Relaxed structures: P63/mmc WS2(0001) on P3121 GeO2(10-10)

6 cells of WS2(0001) on 2 of GeO2(10-10), with [1-100] along [0001]; the film is strained by +3.7% and +3.0% in the plane and −1.1% along its normal. The learned potential PET-MAD placed the film on the substrate, for up to three pairs of terminations. DFT then relaxed up to 6 Å on each side of the interface, with the rest of the substrate held and the rest of the film rigid, and the same atoms of each slab alone.

The strained slab of P63/mmc WS2(0001) alone (48 S and 24 W atoms), relaxed in r2SCAN+rVV10:
72
Lattice="0 5.6507 0 -9.855 0 0 0 0 34.56" pbc="T T F"
S -7.501 1.149 6.545
S -4.217 1.149 6.544
S -0.932 1.149 6.545
S -9.144 3.974 6.545
S -5.859 3.975 6.545
S -2.574 3.974 6.545
W -9.144 2.088 8.073
W -5.859 2.089 8.073
W -2.574 2.088 8.073
W -7.501 4.914 8.073
W -4.216 4.914 8.073
W -0.931 4.914 8.073
S -7.501 1.149 9.6
S -4.216 1.149 9.6
S -0.931 1.149 9.599
S -9.144 3.974 9.6
S -5.859 3.974 9.6
S -2.574 3.974 9.599
S -9.14 0.212 12.624
S -5.856 0.212 12.624
S -2.571 0.212 12.624
S -7.498 3.037 12.624
S -4.213 3.037 12.624
S -0.928 3.037 12.624
W -9.14 2.097 14.158
W -5.855 2.097 14.158
W -2.57 2.097 14.158
W -7.497 4.923 14.158
W -4.212 4.923 14.158
W -0.927 4.923 14.158
S -9.141 0.213 15.691
S -5.856 0.213 15.691
S -2.571 0.213 15.691
S -7.498 3.038 15.691
S -4.213 3.038 15.691
S -0.928 3.038 15.691
S -9.14 2.099 18.767
S -5.856 2.099 18.767
S -2.571 2.099 18.767
S -7.498 4.924 18.767
S -4.213 4.924 18.767
S -0.928 4.924 18.767
W -9.14 0.213 20.301
W -5.855 0.213 20.301
W -2.57 0.213 20.301
W -7.498 3.039 20.301
W -4.213 3.039 20.301
W -0.928 3.039 20.301
S -9.141 2.099 21.834
S -5.856 2.099 21.834
S -2.571 2.099 21.834
S -7.498 4.925 21.834
S -4.214 4.925 21.834
S -0.929 4.925 21.834
S -9.14 0.206 24.897
S -5.855 0.206 24.897
S -2.57 0.206 24.897
S -7.498 3.032 24.897
S -4.213 3.032 24.897
S -0.928 3.032 24.897
W -9.14 2.093 26.43
W -5.856 2.093 26.43
W -2.571 2.093 26.43
W -7.498 4.919 26.43
W -4.213 4.919 26.43
W -0.928 4.919 26.43
S -9.139 0.209 27.964
S -5.855 0.209 27.964
S -2.57 0.209 27.964
S -7.497 3.034 27.964
S -4.212 3.034 27.964
S -0.927 3.034 27.964

The interface (30 Ge, 60 O, 48 S and 24 W atoms), relaxed in r2SCAN+rVV10:
162
Lattice="0 5.6507 0 -9.855 0 0 0 0 57.6" pbc="T T F"
O -8.572 1.756 6.849
O -3.645 1.756 6.849
O -7.975 4.441 7.253
O -3.048 4.441 7.253
Ge -8.735 0.377 7.73
Ge -3.807 0.377 7.73
Ge -6.495 4.082 7.99
Ge -1.567 4.082 7.99
O -5.455 5.41 8.103
O -0.527 5.41 8.103
O -6.064 2.586 8.683
O -1.136 2.586 8.683
O -8.028 0.457 9.406
O -3.101 0.457 9.406
Ge -7.145 1.862 9.9
Ge -2.217 1.862 9.9
O -8.128 3.269 10.265
O -3.201 3.269 10.265
O -6.102 1.383 11.21
O -1.175 1.383 11.21
O -5.481 4.265 11.568
O -0.553 4.265 11.568
Ge -8.756 3.767 11.816
Ge -3.828 3.767 11.816
Ge -6.291 0 12.266
Ge -1.364 0 12.266
O -7.95 5.162 12.5
O -3.022 5.162 12.5
O -8.559 2.372 12.852
O -3.632 2.372 12.852
O -5.665 0.488 13.82
O -0.737 0.488 13.82
Ge -9.591 1.884 14.171
Ge -4.664 1.884 14.171
O -5.665 3.279 14.523
O -0.737 3.279 14.523
O -8.559 1.395 15.491
O -3.632 1.395 15.491
O -7.95 4.255 15.842
O -3.022 4.255 15.842
Ge -6.291 3.767 16.077
Ge -1.364 3.767 16.077
Ge -8.755 0 16.533
Ge -3.827 0 16.533
O -5.486 5.162 16.767
O -0.559 5.162 16.767
O -6.095 2.372 17.119
O -1.168 2.372 17.119
O -8.129 0.488 18.087
O -3.201 0.488 18.087
Ge -7.128 1.884 18.439
Ge -2.2 1.884 18.439
O -8.129 3.279 18.79
O -3.201 3.279 18.79
O -6.095 1.395 19.758
O -1.168 1.395 19.758
O -5.486 4.255 20.11
O -0.559 4.255 20.11
Ge -8.755 3.767 20.344
Ge -3.827 3.767 20.344
Ge -6.291 0 20.801
Ge -1.364 0 20.801
O -7.95 5.162 21.035
O -3.022 5.162 21.035
O -8.559 2.372 21.387
O -3.632 2.372 21.387
O -5.68 0.517 22.352
O -0.751 0.514 22.351
Ge -9.663 1.944 22.677
Ge -4.729 1.942 22.682
O -5.77 3.361 22.82
O -0.856 3.356 22.823
O -8.838 1.563 24.147
O -3.897 1.55 24.145
O -3.174 4.432 24.174
O -8.094 4.457 24.16
Ge -1.539 3.847 24.336
Ge -6.463 3.86 24.325
O -5.664 5.106 25.244
O -0.737 5.11 25.23
O -6.498 2.414 25.351
O -1.565 2.409 25.373
Ge -3.216 1.947 25.712
Ge -8.151 1.977 25.705
Ge -8.943 4.823 25.678
Ge -4.02 4.789 25.696
O -8.316 0.501 26.611
O -3.372 0.466 26.613
O -8.852 3.32 26.586
O -3.936 3.281 26.593
S -9.643 1.902 29.375
S -6.357 1.908 29.359
S -3.061 1.911 29.377
S -7.994 4.726 29.382
S -4.717 4.738 29.368
S -1.423 4.731 29.362
W -9.639 0.02 30.902
W -6.355 0.025 30.898
W -3.068 0.022 30.893
W -7.998 2.843 30.9
W -4.712 2.849 30.892
W -1.424 2.849 30.902
S -9.639 1.905 32.431
S -6.351 1.909 32.423
S -3.071 1.908 32.424
S -7.995 4.731 32.43
S -4.711 4.733 32.422
S -1.429 4.735 32.426
S -7.999 0.98 35.546
S -4.714 0.98 35.546
S -1.429 0.98 35.546
S -9.642 3.806 35.546
S -6.357 3.806 35.546
S -3.072 3.806 35.546
W -9.641 0.04 37.08
W -6.356 0.04 37.08
W -3.071 0.04 37.08
W -7.999 2.865 37.08
W -4.714 2.865 37.08
W -1.429 2.865 37.08
S -8 0.981 38.613
S -4.715 0.981 38.613
S -1.43 0.981 38.613
S -9.642 3.806 38.613
S -6.357 3.806 38.613
S -3.072 3.806 38.613
S -9.642 0.042 41.689
S -6.357 0.042 41.689
S -3.072 0.042 41.689
S -7.999 2.867 41.689
S -4.714 2.867 41.689
S -1.429 2.867 41.689
W -7.999 0.982 43.223
W -4.714 0.982 43.223
W -1.429 0.982 43.223
W -9.642 3.807 43.223
W -6.356 3.807 43.223
W -3.071 3.807 43.223
S -9.642 0.042 44.756
S -6.357 0.042 44.756
S -3.072 0.042 44.756
S -8 2.867 44.756
S -4.715 2.867 44.756
S -1.43 2.867 44.756
S -7.999 0.975 47.819
S -4.714 0.975 47.819
S -1.429 0.975 47.819
S -9.642 3.8 47.819
S -6.357 3.8 47.819
S -3.072 3.8 47.819
W -9.642 0.036 49.352
W -6.357 0.036 49.352
W -3.072 0.036 49.352
W -7.999 2.861 49.352
W -4.714 2.861 49.352
W -1.429 2.861 49.352
S -7.998 0.977 50.886
S -4.713 0.977 50.886
S -1.428 0.977 50.886
S -9.641 3.802 50.886
S -6.356 3.802 50.886
S -3.071 3.802 50.886
